Relaxed structures: P6/mmm NbB2(0001) on Fm-3m TiC(100)

8 cells of NbB2(0001) on 7 of TiC(100), with [11-20] along [011]; the film is strained by −0.2% and −1.3% in the plane and +0.8% along its normal. The learned potential PET-MAD placed the film on the substrate, for up to three pairs of terminations. DFT then relaxed up to 6 Å on each side of the interface, with the rest of the substrate held and the rest of the film rigid, and the same atoms of each slab alone.

The interface (64 B, 42 C, 32 Nb and 42 Ti atoms), relaxed in r2SCAN+rVV10:
180
Lattice="3.0589 0 0 0 21.4123 0 0 0 38.4" pbc="T T F"
C 3.058 0 6.87
C 3.058 3.059 6.87
C 3.058 6.118 6.87
C 3.058 9.177 6.87
C 3.058 12.236 6.87
C 3.058 15.294 6.87
C 3.058 18.353 6.87
Ti 1.528 1.53 6.971
Ti 1.528 4.589 6.971
Ti 1.528 7.648 6.971
Ti 1.528 10.707 6.971
Ti 1.528 13.766 6.971
Ti 1.528 16.825 6.971
Ti 1.528 19.884 6.971
C 1.528 1.529 9.044
C 1.528 4.588 9.044
C 1.528 7.647 9.044
C 1.528 10.706 9.044
C 1.528 13.764 9.044
C 1.528 16.823 9.044
C 1.528 19.882 9.044
Ti 3.058 0.002 9.06
Ti 3.058 3.061 9.06
Ti 3.058 6.12 9.06
Ti 3.058 9.178 9.06
Ti 3.058 12.237 9.06
Ti 3.058 15.296 9.06
Ti 3.058 18.355 9.06
C 3.059 -0.001 11.197
Ti 1.528 1.532 11.205
C 3.059 3.058 11.197
Ti 1.528 4.591 11.205
C 3.059 6.117 11.197
Ti 1.528 7.649 11.205
C 3.059 9.176 11.197
Ti 1.528 10.708 11.205
C 3.059 12.235 11.197
Ti 1.528 13.767 11.205
C 3.059 15.294 11.197
Ti 1.528 16.826 11.205
C 3.059 18.353 11.197
Ti 1.528 19.885 11.205
Ti 3.058 9.173 13.331
Ti 3.058 12.249 13.324
C 1.529 13.766 13.345
Ti 3.058 15.282 13.324
Ti 3.058 18.359 13.331
C 1.529 1.538 13.424
Ti 3.058 3.06 13.373
C 1.529 4.582 13.424
Ti 3.058 6.123 13.363
C 1.529 7.65 13.364
C 1.529 10.715 13.358
C 1.529 16.817 13.358
C 1.529 19.882 13.364
Ti 3.058 21.409 13.363
Ti 1.528 10.742 15.413
Ti 1.528 16.79 15.413
Ti 1.528 1.519 15.519
Ti 1.528 4.6 15.519
Ti 1.528 7.69 15.484
C 3.058 9.23 15.495
C 3.058 12.24 15.503
Ti 1.528 13.766 15.465
C 3.058 15.291 15.503
C 3.058 18.301 15.495
Ti 1.528 19.841 15.484
C 3.058 6.131 15.564
C 3.058 21.401 15.564
C 3.058 3.06 15.688
Ti 3.058 9.271 17.53
Ti 3.058 18.261 17.53
Ti 3.058 6.336 17.605
Ti 3.058 12.301 17.559
Ti 3.058 15.231 17.559
Ti 3.058 21.196 17.605
C 1.528 7.789 17.684
C 1.528 13.766 17.686
C 1.528 19.743 17.684
Ti 3.057 3.06 17.799
C 1.528 10.748 18.097
C 1.528 16.783 18.096
C 1.528 1.452 18.362
C 1.528 4.668 18.362
Nb 1.528 8.254 19.874
Nb 1.528 13.766 19.892
Nb 1.528 19.279 19.874
Nb 3.057 0.613 20.043
Nb 3.057 5.507 20.043
Nb 3.057 10.982 19.957
Nb 3.057 16.55 19.957
Nb 1.528 3.06 20.13
B 3.057 7.464 21.542
B 3.057 9.24 21.532
B 1.528 10.122 21.536
B 1.528 11.963 21.515
B 3.057 12.855 21.516
B 3.057 14.677 21.516
B 1.528 15.569 21.515
B 1.528 17.411 21.536
B 3.057 18.292 21.532
B 3.057 20.068 21.542
B 1.528 6.588 21.586
B 1.528 20.944 21.586
B 1.528 1.286 21.707
B 3.057 2.18 21.706
B 3.057 3.94 21.706
B 1.528 4.833 21.707
Nb 3.057 11.073 23.239
Nb 1.528 13.766 23.228
Nb 3.057 16.46 23.239
Nb 3.057 0.38 23.315
Nb 1.528 3.06 23.327
Nb 3.057 5.74 23.315
Nb 1.528 8.398 23.264
Nb 1.528 19.135 23.264
B 1.528 1.276 24.938
B 3.057 2.168 24.938
B 3.057 3.952 24.938
B 1.528 4.844 24.938
B 1.528 6.629 24.938
B 3.057 7.521 24.938
B 3.057 9.305 24.938
B 1.528 10.197 24.938
B 1.528 11.982 24.938
B 3.057 12.874 24.938
B 3.057 14.658 24.938
B 1.528 15.551 24.938
B 1.528 17.335 24.938
B 3.057 18.227 24.938
B 3.057 20.012 24.938
B 1.528 20.904 24.938
Nb 3.057 0.384 26.611
Nb 1.528 3.06 26.611
Nb 3.057 5.737 26.611
Nb 1.528 8.413 26.611
Nb 3.057 11.09 26.611
Nb 1.528 13.766 26.611
Nb 3.057 16.443 26.611
Nb 1.528 19.119 26.611
B 1.527 1.274 28.277
B 3.056 2.166 28.277
B 3.056 3.951 28.277
B 1.527 4.843 28.277
B 1.527 6.628 28.277
B 3.056 7.519 28.277
B 3.056 9.304 28.277
B 1.527 10.196 28.277
B 1.527 11.981 28.277
B 3.056 12.872 28.277
B 3.056 14.657 28.277
B 1.527 15.549 28.277
B 1.527 17.334 28.277
B 3.056 18.225 28.277
B 3.056 20.01 28.277
B 1.527 20.902 28.277
Nb 3.056 0.38 29.955
Nb 1.527 3.057 29.955
Nb 3.056 5.734 29.955
Nb 1.527 8.41 29.955
Nb 3.056 11.087 29.955
Nb 1.527 13.763 29.955
Nb 3.056 16.44 29.955
Nb 1.527 19.116 29.955
B 1.526 1.272 31.6
B 3.057 2.164 31.599
B 3.056 3.949 31.6
B 1.527 4.84 31.599
B 1.526 6.625 31.6
B 3.057 7.517 31.599
B 3.056 9.302 31.6
B 1.527 10.194 31.599
B 1.526 11.979 31.6
B 3.057 12.87 31.599
B 3.056 14.655 31.6
B 1.527 15.547 31.599
B 1.526 17.332 31.6
B 3.057 18.223 31.599
B 3.056 20.008 31.6
B 1.527 20.9 31.599

The strained slab of P6/mmm NbB2(0001) alone (64 B and 32 Nb atoms), relaxed in r2SCAN+rVV10:
96
Lattice="3.0589 0 0 0 21.4123 0 0 0 25.6" pbc="T T F"
Nb 3.054 0.384 7.06
Nb 1.524 3.06 7.06
Nb 3.054 5.737 7.06
Nb 1.524 8.413 7.06
Nb 3.054 11.09 7.06
Nb 1.524 13.766 7.06
Nb 3.054 16.443 7.06
Nb 1.524 19.119 7.06
B 1.524 1.277 8.562
B 3.054 2.167 8.562
B 3.054 3.954 8.562
B 1.524 4.843 8.562
B 1.524 6.63 8.562
B 3.054 7.52 8.562
B 3.054 9.307 8.562
B 1.524 10.196 8.562
B 1.524 11.983 8.562
B 3.054 12.873 8.562
B 3.054 14.66 8.562
B 1.524 15.549 8.562
B 1.524 17.336 8.562
B 3.054 18.226 8.562
B 3.054 20.013 8.562
B 1.524 20.902 8.562
Nb 3.054 0.384 10.241
Nb 1.524 3.06 10.241
Nb 3.054 5.737 10.241
Nb 1.524 8.413 10.241
Nb 3.054 11.09 10.241
Nb 1.524 13.766 10.241
Nb 3.054 16.443 10.241
Nb 1.524 19.119 10.241
B 1.524 1.276 11.912
B 3.054 2.168 11.912
B 3.054 3.952 11.912
B 1.524 4.845 11.912
B 1.524 6.629 11.912
B 3.054 7.521 11.912
B 3.054 9.306 11.912
B 1.524 10.198 11.912
B 1.524 11.982 11.912
B 3.054 12.874 11.912
B 3.054 14.659 11.912
B 1.524 15.551 11.912
B 1.524 17.335 11.912
B 3.054 18.227 11.912
B 3.054 20.012 11.912
B 1.524 20.904 11.912
Nb 3.054 0.384 13.585
Nb 1.524 3.06 13.585
Nb 3.054 5.737 13.585
Nb 1.524 8.413 13.585
Nb 3.054 11.09 13.585
Nb 1.524 13.766 13.585
Nb 3.054 16.443 13.585
Nb 1.524 19.119 13.585
B 1.524 1.275 15.251
B 3.053 2.166 15.251
B 3.053 3.951 15.251
B 1.523 4.843 15.251
B 1.524 6.628 15.251
B 3.053 7.519 15.251
B 3.053 9.304 15.251
B 1.523 10.196 15.251
B 1.524 11.981 15.251
B 3.053 12.872 15.251
B 3.053 14.657 15.251
B 1.523 15.549 15.251
B 1.524 17.334 15.251
B 3.053 18.225 15.251
B 3.053 20.01 15.251
B 1.523 20.902 15.251
Nb 3.053 0.381 16.93
Nb 1.523 3.057 16.93
Nb 3.053 5.734 16.93
Nb 1.523 8.41 16.93
Nb 3.053 11.087 16.93
Nb 1.523 13.763 16.93
Nb 3.053 16.44 16.93
Nb 1.523 19.116 16.93
B 1.523 1.272 18.575
B 3.053 2.164 18.573
B 3.052 3.949 18.575
B 1.524 4.84 18.573
B 1.523 6.626 18.575
B 3.053 7.517 18.573
B 3.052 9.302 18.575
B 1.524 10.194 18.573
B 1.523 11.979 18.575
B 3.053 12.87 18.573
B 3.052 14.655 18.575
B 1.524 15.547 18.573
B 1.523 17.332 18.575
B 3.053 18.223 18.573
B 3.052 20.008 18.575
B 1.524 20.9 18.573
